Relaxed structures from a DFT study of these cases:
- the etch step (*Si)2(*SiH)SiF + H2O2(g) → (*Si)(*SiH)SiF(OH) + *Si(OH) (H2O2 breaking the Si-Si back bond) on Si(100)-(2×1), with one H on each dimer atom
- the etch step H2O2(g) → H2O (near the surface, with no covalent bond to it) + O (on its neighbour Si and the site's own Si), with the surface's Si-Si (the named bond) parted (the first reaction of H2O2 near the Si-Si back bond of (*Si)2(*SiH)SiF) on Si(100)-(2×1), with one H on each dimer atom

They can include metastable forms and reference structures, such as a clean host or a free molecule. Learned potentials proposed many of the starting structures, and made any amorphous part.

A slab (FH25O2Si56), relaxed in r2SCAN+rVV10 with the first 32 atoms held:
84
Lattice="10.8715 0 0 0 10.8715 0 0 0 25" pbc="T T F"
H 0.806 0.806 6.005
H 6.239 0.804 6
H 1.912 1.912 6.005
H 7.35 1.914 6
H 3.524 3.524 6.005
H 8.957 3.522 6
H 4.63 4.63 6.005
H 10.068 4.632 6
H 0.804 6.239 6
H 6.242 6.242 6.005
H 7.348 7.348 6.005
H 1.914 7.35 6
H 3.522 8.957 6
H 8.959 8.959 6.005
H 4.632 10.068 6
H 10.066 10.066 6.005
Si 0 0 6.928
Si 5.436 0 6.928
Si 2.718 2.718 6.928
Si 8.154 2.718 6.928
Si 0 5.436 6.928
Si 5.436 5.436 6.928
Si 2.718 8.154 6.928
Si 8.154 8.154 6.928
Si 4.077 1.359 8.287
Si 9.513 1.359 8.287
Si 1.359 4.077 8.287
Si 6.795 4.077 8.287
Si 4.077 6.795 8.287
Si 9.513 6.795 8.287
Si 1.359 9.513 8.287
Si 6.795 9.513 8.287
Si 8.132 0.022 9.643
Si 5.461 2.693 9.643
Si 10.849 2.741 9.644
Si 8.174 5.414 9.642
Si 2.695 5.46 9.643
Si 0.024 8.131 9.643
Si 5.41 8.177 9.644
Si 2.74 10.85 9.644
Si 1.357 1.358 10.922
Si 4.079 4.076 10.914
Si 6.791 6.794 10.919
Si 9.515 9.513 10.918
Si 6.795 1.355 11.084
Si 9.511 4.078 11.079
Si 1.364 6.8 11.084
Si 4.073 9.513 11.084
Si 2.727 2.715 12.233
Si 5.433 5.431 12.237
Si 8.153 8.154 12.229
Si 0.006 10.864 12.241
Si 8.158 2.714 12.479
Si 10.868 5.443 12.474
Si 2.716 8.161 12.493
Si 5.436 10.864 12.484
Si 9.589 1.28 13.722
Si 4.003 1.426 13.727
Si 1.422 4 13.711
Si 6.729 4.149 13.719
Si 4.163 6.737 13.731
Si 9.437 6.874 13.72
Si 6.87 9.429 13.725
Si 1.284 9.587 13.748
Si 0.506 2.212 14.94
Si 4.948 3.209 14.936
Si 3.242 4.908 14.888
Si 7.656 5.937 14.939
Si 8.654 10.366 14.941
Si 2.209 0.513 14.952
Si 5.958 7.64 14.959
Si 10.355 8.663 14.951
H 0.127 2.6 16.331
H 5.296 2.87 16.348
H 8.041 5.552 16.329
H 8.271 10.743 16.334
H 2.586 0.171 16.353
F 2.821 5.323 16.415
H 5.606 8.012 16.356
O 2.734 8.131 16.42
H 10.697 8.282 16.352
H 2.711 7.189 16.657
O 3.346 8.689 17.613
H 2.593 9.169 17.982

A slab (FH25O2Si56), relaxed in r2SCAN+rVV10 with the first 32 atoms held:
84
Lattice="10.8715 0 0 0 10.8715 0 0 0 25" pbc="T T F"
H 0.806 0.806 6.005
H 6.239 0.804 6
H 1.912 1.912 6.005
H 7.35 1.914 6
H 3.524 3.524 6.005
H 8.957 3.522 6
H 4.63 4.63 6.005
H 10.068 4.632 6
H 0.804 6.239 6
H 6.242 6.242 6.005
H 7.348 7.348 6.005
H 1.914 7.35 6
H 3.522 8.957 6
H 8.959 8.959 6.005
H 4.632 10.068 6
H 10.066 10.066 6.005
Si 0 0 6.928
Si 5.436 0 6.928
Si 2.718 2.718 6.928
Si 8.154 2.718 6.928
Si 0 5.436 6.928
Si 5.436 5.436 6.928
Si 2.718 8.154 6.928
Si 8.154 8.154 6.928
Si 4.077 1.359 8.287
Si 9.513 1.359 8.287
Si 1.359 4.077 8.287
Si 6.795 4.077 8.287
Si 4.077 6.795 8.287
Si 9.513 6.795 8.287
Si 1.359 9.513 8.287
Si 6.795 9.513 8.287
Si 8.132 0.021 9.641
Si 5.459 2.694 9.642
Si 10.852 2.744 9.642
Si 8.179 5.415 9.642
Si 2.694 5.46 9.647
Si 0.024 8.129 9.647
Si 5.408 8.175 9.641
Si 2.737 10.849 9.644
Si 1.359 1.363 10.92
Si 4.077 4.075 10.918
Si 6.791 6.794 10.914
Si 9.515 9.515 10.92
Si 6.796 1.356 11.078
Si 9.531 4.094 11.08
Si 1.361 6.796 11.094
Si 4.056 9.494 11.08
Si 0.006 0 12.237
Si 2.723 2.717 12.241
Si 5.44 5.43 12.234
Si 8.146 8.156 12.227
Si 8.175 2.727 12.453
Si 0.011 5.448 12.511
Si 2.704 8.147 12.515
Si 5.421 10.852 12.453
Si 9.589 1.302 13.703
Si 4.003 1.399 13.703
Si 6.752 4.145 13.698
Si 4.156 6.702 13.741
Si 9.43 6.897 13.735
Si 6.846 9.437 13.703
Si 1.449 3.998 13.756
Si 1.263 9.591 13.755
Si 0.509 2.199 14.949
Si 5.006 3.145 14.896
Si 3.319 4.841 14.929
Si 7.649 5.938 14.937
Si 5.947 7.641 14.942
Si 8.603 10.417 14.906
Si 2.217 0.502 14.954
Si 10.294 8.73 14.952
O 1.415 6.784 15.613
H 0.721 6.499 16.228
H 2.604 0.138 16.348
H 0.119 2.577 16.341
H 5.37 2.787 16.3
H 8.028 5.556 16.332
H 5.574 8.019 16.339
H 8.213 10.806 16.295
H 10.532 8.455 16.398
F 3.157 5.101 16.539
O 2.219 7.641 16.459
H 2.853 6.986 16.802

A slab (FH25O2Si56), relaxed in r2SCAN+rVV10 with the first 32 atoms held:
84
Lattice="10.8715 0 0 0 10.8715 0 0 0 25" pbc="T T F"
H 0.806 0.806 6.005
H 6.239 0.804 6
H 1.912 1.912 6.005
H 7.35 1.914 6
H 3.524 3.524 6.005
H 8.957 3.522 6
H 4.63 4.63 6.005
H 10.068 4.632 6
H 0.804 6.239 6
H 6.242 6.242 6.005
H 7.348 7.348 6.005
H 1.914 7.35 6
H 3.522 8.957 6
H 8.959 8.959 6.005
H 4.632 10.068 6
H 10.066 10.066 6.005
Si 0 0 6.928
Si 5.436 0 6.928
Si 2.718 2.718 6.928
Si 8.154 2.718 6.928
Si 0 5.436 6.928
Si 5.436 5.436 6.928
Si 2.718 8.154 6.928
Si 8.154 8.154 6.928
Si 4.077 1.359 8.287
Si 9.513 1.359 8.287
Si 1.359 4.077 8.287
Si 6.795 4.077 8.287
Si 4.077 6.795 8.287
Si 9.513 6.795 8.287
Si 1.359 9.513 8.287
Si 6.795 9.513 8.287
Si 8.132 0.022 9.643
Si 5.46 2.694 9.643
Si 10.849 2.741 9.643
Si 8.174 5.414 9.643
Si 2.695 5.461 9.644
Si 0.024 8.131 9.643
Si 5.411 8.176 9.643
Si 2.74 10.849 9.644
Si 1.357 1.359 10.919
Si 4.079 4.078 10.915
Si 6.79 6.794 10.92
Si 9.517 9.514 10.918
Si 6.795 1.357 11.082
Si 9.513 4.078 11.079
Si 1.363 6.799 11.086
Si 4.071 9.508 11.083
Si 2.725 2.717 12.231
Si 5.431 5.433 12.241
Si 8.157 8.151 12.228
Si 0.009 10.865 12.24
Si 8.161 2.714 12.478
Si 10.868 5.443 12.478
Si 2.712 8.16 12.498
Si 5.434 10.864 12.477
Si 9.591 1.28 13.721
Si 4 1.423 13.719
Si 1.423 4 13.715
Si 6.729 4.145 13.718
Si 4.147 6.724 13.741
Si 9.442 6.879 13.725
Si 6.877 9.438 13.716
Si 1.28 9.589 13.751
Si 0.505 2.213 14.942
Si 4.952 3.196 14.93
Si 3.244 4.891 14.908
Si 7.663 5.93 14.94
Si 5.968 7.635 14.929
Si 8.659 10.364 14.942
Si 2.208 0.515 14.954
Si 10.361 8.662 14.963
O 2.687 8.148 16.243
H 0.125 2.603 16.331
H 5.302 2.845 16.339
H 8.031 5.56 16.338
H 5.608 8.024 16.332
H 8.266 10.75 16.33
H 2.593 0.179 16.354
H 10.712 8.28 16.358
F 2.84 5.218 16.455
H 3.587 8.434 16.462
H 2.302 6.75 17.43
O 2.219 7.711 17.544

A slab (FH25O2Si56), relaxed in r2SCAN+rVV10 with the first 32 atoms held:
84
Lattice="10.8715 0 0 0 10.8715 0 0 0 25" pbc="T T F"
H 0.806 0.806 6.005
H 6.239 0.804 6
H 1.912 1.912 6.005
H 7.35 1.914 6
H 3.524 3.524 6.005
H 8.957 3.522 6
H 4.63 4.63 6.005
H 10.068 4.632 6
H 0.804 6.239 6
H 6.242 6.242 6.005
H 7.348 7.348 6.005
H 1.914 7.35 6
H 3.522 8.957 6
H 8.959 8.959 6.005
H 4.632 10.068 6
H 10.066 10.066 6.005
Si 0 0 6.928
Si 5.436 0 6.928
Si 2.718 2.718 6.928
Si 8.154 2.718 6.928
Si 0 5.436 6.928
Si 5.436 5.436 6.928
Si 2.718 8.154 6.928
Si 8.154 8.154 6.928
Si 4.077 1.359 8.287
Si 9.513 1.359 8.287
Si 1.359 4.077 8.287
Si 6.795 4.077 8.287
Si 4.077 6.795 8.287
Si 9.513 6.795 8.287
Si 1.359 9.513 8.287
Si 6.795 9.513 8.287
Si 8.131 0.023 9.642
Si 5.459 2.694 9.644
Si 10.85 2.742 9.643
Si 8.177 5.412 9.644
Si 2.695 5.458 9.644
Si 0.023 8.129 9.643
Si 5.412 8.176 9.642
Si 2.739 10.853 9.644
Si 1.362 1.367 10.923
Si 4.075 4.074 10.918
Si 6.792 6.794 10.917
Si 9.514 9.512 10.915
Si 6.798 1.36 11.084
Si 9.518 4.079 11.083
Si 1.355 6.789 11.085
Si 4.075 9.512 11.078
Si 0.001 0.001 12.23
Si 2.716 2.729 12.249
Si 5.437 5.427 12.233
Si 8.151 8.155 12.23
Si 8.164 2.717 12.481
Si 0 5.433 12.496
Si 2.714 8.153 12.475
Si 5.435 10.868 12.477
Si 9.598 1.285 13.724
Si 4.002 1.425 13.719
Si 6.732 4.151 13.721
Si 4.154 6.727 13.716
Si 9.425 6.868 13.723
Si 6.866 9.436 13.719
Si 1.288 9.591 13.719
Si 1.422 4.001 13.758
Si 2.215 0.502 14.945
Si 4.957 3.199 14.93
Si 3.262 4.908 14.91
Si 5.941 7.648 14.941
Si 10.352 8.677 14.92
Si 8.65 10.376 14.937
Si 0.508 2.199 14.967
Si 7.638 5.944 14.952
H 2.601 0.109 16.333
H 5.309 2.85 16.338
O 0.017 5.415 16.268
H 5.554 8.031 16.33
H 10.723 8.309 16.327
H 8.282 10.742 16.336
H 0.128 2.551 16.362
H 7.994 5.577 16.351
H 10.684 6.351 16.423
F 2.951 5.313 16.46
H 1.385 5.024 17.49
O 0.421 5 17.597

A slab (FH25O2Si56), relaxed in r2SCAN+rVV10 with the first 32 atoms held:
84
Lattice="10.8715 0 0 0 10.8715 0 0 0 25" pbc="T T F"
H 0.806 0.806 6.005
H 6.239 0.804 6
H 1.912 1.912 6.005
H 7.35 1.914 6
H 3.524 3.524 6.005
H 8.957 3.522 6
H 4.63 4.63 6.005
H 10.068 4.632 6
H 0.804 6.239 6
H 6.242 6.242 6.005
H 7.348 7.348 6.005
H 1.914 7.35 6
H 3.522 8.957 6
H 8.959 8.959 6.005
H 4.632 10.068 6
H 10.066 10.066 6.005
Si 0 0 6.928
Si 5.436 0 6.928
Si 2.718 2.718 6.928
Si 8.154 2.718 6.928
Si 0 5.436 6.928
Si 5.436 5.436 6.928
Si 2.718 8.154 6.928
Si 8.154 8.154 6.928
Si 4.077 1.359 8.287
Si 9.513 1.359 8.287
Si 1.359 4.077 8.287
Si 6.795 4.077 8.287
Si 4.077 6.795 8.287
Si 9.513 6.795 8.287
Si 1.359 9.513 8.287
Si 6.795 9.513 8.287
Si 8.133 0.021 9.644
Si 5.461 2.693 9.643
Si 10.85 2.74 9.644
Si 8.174 5.413 9.642
Si 2.694 5.461 9.643
Si 0.023 8.131 9.644
Si 5.409 8.177 9.643
Si 2.739 10.851 9.643
Si 1.356 1.357 10.923
Si 4.078 4.077 10.913
Si 6.792 6.796 10.916
Si 9.517 9.514 10.921
Si 6.796 1.355 11.083
Si 9.512 4.077 11.079
Si 1.362 6.799 11.085
Si 4.071 9.512 11.083
Si 2.725 2.718 12.231
Si 5.438 5.429 12.234
Si 8.152 8.154 12.229
Si 0.012 10.86 12.247
Si 8.162 2.712 12.48
Si 10.867 5.443 12.476
Si 2.712 8.163 12.494
Si 5.436 10.864 12.48
Si 9.592 1.278 13.724
Si 4.002 1.425 13.719
Si 1.419 3.998 13.715
Si 6.731 4.147 13.719
Si 4.16 6.733 13.721
Si 9.438 6.878 13.72
Si 6.87 9.432 13.723
Si 1.282 9.581 13.762
Si 0.508 2.208 14.946
Si 4.949 3.204 14.93
Si 3.246 4.903 14.885
Si 7.658 5.936 14.937
Si 5.958 7.637 14.948
Si 8.656 10.362 14.942
Si 2.216 0.513 14.952
Si 10.354 8.656 14.965
H 0.131 2.598 16.336
H 5.295 2.861 16.342
H 8.037 5.556 16.331
H 5.599 8.007 16.348
H 8.267 10.748 16.331
H 2.614 0.19 16.351
F 2.847 5.326 16.416
O 2.658 8.128 16.368
H 10.676 8.266 16.363
H 2.704 7.188 16.607
O 2.094 8.682 17.587
H 2.85 9.191 17.909

A slab (FH25O2Si56), relaxed in r2SCAN+rVV10 with the first 32 atoms held:
84
Lattice="10.8715 0 0 0 10.8715 0 0 0 25" pbc="T T F"
H 0.806 0.806 6.005
H 6.239 0.804 6
H 1.912 1.912 6.005
H 7.35 1.914 6
H 3.524 3.524 6.005
H 8.957 3.522 6
H 4.63 4.63 6.005
H 10.068 4.632 6
H 0.804 6.239 6
H 6.242 6.242 6.005
H 7.348 7.348 6.005
H 1.914 7.35 6
H 3.522 8.957 6
H 8.959 8.959 6.005
H 4.632 10.068 6
H 10.066 10.066 6.005
Si 0 0 6.928
Si 5.436 0 6.928
Si 2.718 2.718 6.928
Si 8.154 2.718 6.928
Si 0 5.436 6.928
Si 5.436 5.436 6.928
Si 2.718 8.154 6.928
Si 8.154 8.154 6.928
Si 4.077 1.359 8.287
Si 9.513 1.359 8.287
Si 1.359 4.077 8.287
Si 6.795 4.077 8.287
Si 4.077 6.795 8.287
Si 9.513 6.795 8.287
Si 1.359 9.513 8.287
Si 6.795 9.513 8.287
Si 8.13 0.023 9.643
Si 5.459 2.693 9.644
Si 10.85 2.742 9.643
Si 8.175 5.413 9.643
Si 2.695 5.458 9.644
Si 0.023 8.129 9.643
Si 5.411 8.178 9.642
Si 2.74 10.852 9.644
Si 1.361 1.363 10.922
Si 4.075 4.074 10.919
Si 6.792 6.796 10.917
Si 9.513 9.512 10.915
Si 6.793 1.357 11.085
Si 9.513 4.077 11.08
Si 1.359 6.793 11.084
Si 4.077 9.515 11.082
Si 0.001 -0.001 12.23
Si 2.726 2.715 12.246
Si 5.436 5.431 12.232
Si 8.155 8.152 12.232
Si 8.16 2.715 12.479
Si 10.87 5.435 12.484
Si 2.714 8.161 12.48
Si 5.434 10.869 12.489
Si 9.596 1.284 13.721
Si 4 1.424 13.743
Si 1.421 3.993 13.733
Si 6.728 4.15 13.716
Si 4.156 6.733 13.718
Si 9.439 6.873 13.725
Si 6.875 9.435 13.724
Si 1.286 9.597 13.725
Si 4.953 3.212 14.94
Si 3.245 4.916 14.9
Si 7.651 5.938 14.941
Si 5.951 7.643 14.944
Si 10.369 8.664 14.941
Si 8.665 10.367 14.939
Si 2.207 0.503 14.969
Si 0.502 2.202 14.965
H 2.582 0.081 16.347
H 0.074 2.591 16.336
H 5.337 2.881 16.343
H 8.026 5.558 16.335
H 5.569 8.019 16.337
H 10.745 8.292 16.337
H 8.286 10.743 16.334
F 2.85 5.324 16.432
O 2.766 2.717 17.413
H 2.612 3.667 17.53
O 1.806 2.157 18.348
H 2.409 1.746 18.981

A slab (FH25O2Si56), relaxed in r2SCAN+rVV10 with the first 32 atoms held:
84
Lattice="10.8715 0 0 0 10.8715 0 0 0 25" pbc="T T F"
H 0.806 0.806 6.005
H 6.239 0.804 6
H 1.912 1.912 6.005
H 7.35 1.914 6
H 3.524 3.524 6.005
H 8.957 3.522 6
H 4.63 4.63 6.005
H 10.068 4.632 6
H 0.804 6.239 6
H 6.242 6.242 6.005
H 7.348 7.348 6.005
H 1.914 7.35 6
H 3.522 8.957 6
H 8.959 8.959 6.005
H 4.632 10.068 6
H 10.066 10.066 6.005
Si 0 0 6.928
Si 5.436 0 6.928
Si 2.718 2.718 6.928
Si 8.154 2.718 6.928
Si 0 5.436 6.928
Si 5.436 5.436 6.928
Si 2.718 8.154 6.928
Si 8.154 8.154 6.928
Si 4.077 1.359 8.287
Si 9.513 1.359 8.287
Si 1.359 4.077 8.287
Si 6.795 4.077 8.287
Si 4.077 6.795 8.287
Si 9.513 6.795 8.287
Si 1.359 9.513 8.287
Si 6.795 9.513 8.287
Si 8.132 0.022 9.643
Si 5.46 2.693 9.643
Si 10.848 2.743 9.644
Si 8.175 5.414 9.643
Si 2.693 5.459 9.643
Si 0.023 8.13 9.643
Si 5.413 8.176 9.644
Si 2.74 10.852 9.643
Si 1.36 1.363 10.919
Si 4.077 4.076 10.914
Si 6.796 6.796 10.921
Si 9.511 9.509 10.917
Si 6.797 1.359 11.083
Si 9.513 4.081 11.083
Si 1.354 6.79 11.084
Si 4.076 9.514 11.079
Si 2.723 2.721 12.238
Si 5.439 5.427 12.232
Si 8.162 8.147 12.241
Si 0.002 10.869 12.229
Si 8.158 2.72 12.482
Si 10.862 5.44 12.494
Si 2.712 8.156 12.474
Si 5.44 10.866 12.48
Si 9.587 1.278 13.719
Si 4.008 1.427 13.721
Si 1.421 4 13.731
Si 6.729 4.156 13.728
Si 4.157 6.733 13.71
Si 6.873 9.432 13.722
Si 1.277 9.582 13.722
Si 9.435 6.87 13.751
Si 2.222 0.49 14.936
Si 0.52 2.187 14.929
Si 4.948 3.208 14.939
Si 3.25 4.916 14.894
Si 5.944 7.645 14.944
Si 8.659 10.365 14.941
Si 7.644 5.943 14.963
Si 10.363 8.665 14.958
H 2.592 0.12 16.334
H 0.146 2.511 16.343
H 5.293 2.859 16.349
O 0.014 5.421 16.306
H 5.547 8.03 16.33
H 8.278 10.751 16.333
F 2.837 5.35 16.415
H 7.997 5.564 16.358
H 10.748 8.327 16.357
H 0.926 5.596 16.591
H 10.327 3.938 17.319
O 10.324 4.885 17.53

A slab (FH25O2Si56), relaxed in r2SCAN+rVV10 with the first 32 atoms held:
84
Lattice="10.8715 0 0 0 10.8715 0 0 0 25" pbc="T T F"
H 0.806 0.806 6.005
H 6.239 0.804 6
H 1.912 1.912 6.005
H 7.35 1.914 6
H 3.524 3.524 6.005
H 8.957 3.522 6
H 4.63 4.63 6.005
H 10.068 4.632 6
H 0.804 6.239 6
H 6.242 6.242 6.005
H 7.348 7.348 6.005
H 1.914 7.35 6
H 3.522 8.957 6
H 8.959 8.959 6.005
H 4.632 10.068 6
H 10.066 10.066 6.005
Si 0 0 6.928
Si 5.436 0 6.928
Si 2.718 2.718 6.928
Si 8.154 2.718 6.928
Si 0 5.436 6.928
Si 5.436 5.436 6.928
Si 2.718 8.154 6.928
Si 8.154 8.154 6.928
Si 4.077 1.359 8.287
Si 9.513 1.359 8.287
Si 1.359 4.077 8.287
Si 6.795 4.077 8.287
Si 4.077 6.795 8.287
Si 9.513 6.795 8.287
Si 1.359 9.513 8.287
Si 6.795 9.513 8.287
Si 8.128 0.027 9.639
Si 5.454 2.707 9.645
Si 10.853 2.736 9.637
Si 8.151 5.423 9.632
Si 2.702 5.457 9.644
Si 0.042 8.121 9.638
Si 5.41 8.173 9.652
Si 2.743 10.845 9.659
Si 1.372 1.379 10.935
Si 4.1 4.11 10.936
Si 6.779 6.789 10.941
Si 9.529 9.511 10.885
Si 9.472 4.06 11.033
Si 6.78 1.362 11.074
Si 1.378 6.786 11.091
Si 4.069 9.488 11.108
Si 8.172 8.166 12.2
Si 0.014 10.854 12.215
Si 2.758 2.747 12.254
Si 5.439 5.44 12.309
Si 10.812 5.427 12.4
Si 5.423 0.011 12.478
Si 8.142 2.717 12.471
Si 2.744 8.104 12.547
Si 1.252 3.901 13.619
Si 9.55 1.232 13.677
Si 9.442 6.869 13.686
Si 6.91 9.475 13.671
Si 1.289 9.573 13.718
Si 4 1.444 13.753
Si 6.744 4.135 13.766
Si 4.236 6.747 13.86
O 2.042 4.834 14.818
Si 2.194 0.494 14.939
Si 0.433 2.127 14.898
Si 7.689 5.964 14.943
Si 6.061 7.735 14.933
Si 10.368 8.646 14.922
Si 8.666 10.347 14.925
Si 5.031 3.116 15.04
H 1.508 5.008 15.61
Si 3.891 5.152 15.618
H 2.552 0.136 16.344
H 5.594 2.548 16.303
H 0.078 2.628 16.261
H 8.128 5.618 16.325
H 5.722 8.181 16.314
H 10.741 8.254 16.315
H 8.28 10.741 16.312
F 5.256 5.54 16.515
O 2.865 5.378 16.923
H 3.34 5.632 17.718

A slab (FH25O2Si56), relaxed in r2SCAN+rVV10 with the first 32 atoms held:
84
Lattice="10.8715 0 0 0 10.8715 0 0 0 25" pbc="T T F"
H 0.806 0.806 6.005
H 6.239 0.804 6
H 1.912 1.912 6.005
H 7.35 1.914 6
H 3.524 3.524 6.005
H 8.957 3.522 6
H 4.63 4.63 6.005
H 10.068 4.632 6
H 0.804 6.239 6
H 6.242 6.242 6.005
H 7.348 7.348 6.005
H 1.914 7.35 6
H 3.522 8.957 6
H 8.959 8.959 6.005
H 4.632 10.068 6
H 10.066 10.066 6.005
Si 0 0 6.928
Si 5.436 0 6.928
Si 2.718 2.718 6.928
Si 8.154 2.718 6.928
Si 0 5.436 6.928
Si 5.436 5.436 6.928
Si 2.718 8.154 6.928
Si 8.154 8.154 6.928
Si 4.077 1.359 8.287
Si 9.513 1.359 8.287
Si 1.359 4.077 8.287
Si 6.795 4.077 8.287
Si 4.077 6.795 8.287
Si 9.513 6.795 8.287
Si 1.359 9.513 8.287
Si 6.795 9.513 8.287
Si 8.129 0.028 9.638
Si 5.453 2.708 9.649
Si 10.859 2.729 9.631
Si 8.136 5.43 9.623
Si 2.707 5.456 9.644
Si 0.046 8.122 9.641
Si 5.409 8.173 9.654
Si 2.744 10.843 9.667
Si 1.383 1.388 10.946
Si 4.098 4.109 10.946
Si 6.773 6.791 10.95
Si 9.536 9.519 10.883
Si 9.449 4.047 10.99
Si 6.78 1.359 11.076
Si 1.385 6.781 11.094
Si 4.073 9.481 11.122
Si 8.168 8.181 12.192
Si 0.031 10.853 12.216
Si 2.733 2.786 12.28
Si 5.446 5.427 12.325
Si 10.767 5.417 12.338
Si 5.418 0.021 12.486
Si 8.164 2.705 12.459
Si 2.76 8.085 12.579
Si 1.192 3.96 13.632
Si 9.586 1.244 13.682
Si 9.452 6.881 13.653
Si 6.918 9.491 13.672
Si 1.308 9.582 13.729
Si 3.996 1.469 13.753
Si 6.789 4.133 13.757
Si 4.276 6.709 13.924
H 1.737 5.965 14.526
O 1.796 5.036 14.78
Si 0.456 2.158 14.928
Si 7.731 5.968 14.935
Si 6.103 7.744 14.948
Si 10.376 8.648 14.912
Si 8.682 10.359 14.922
Si 2.206 0.512 14.953
Si 5.12 3.076 15.049
Si 4.126 5.124 15.789
H 5.714 2.456 16.273
H 0.065 2.606 16.297
H 8.196 5.619 16.305
H 5.774 8.18 16.333
H 10.739 8.234 16.301
H 8.299 10.741 16.313
H 2.569 0.146 16.353
F 5.438 5.545 16.65
H 2.15 5.045 16.769
O 3.062 5.193 17.028
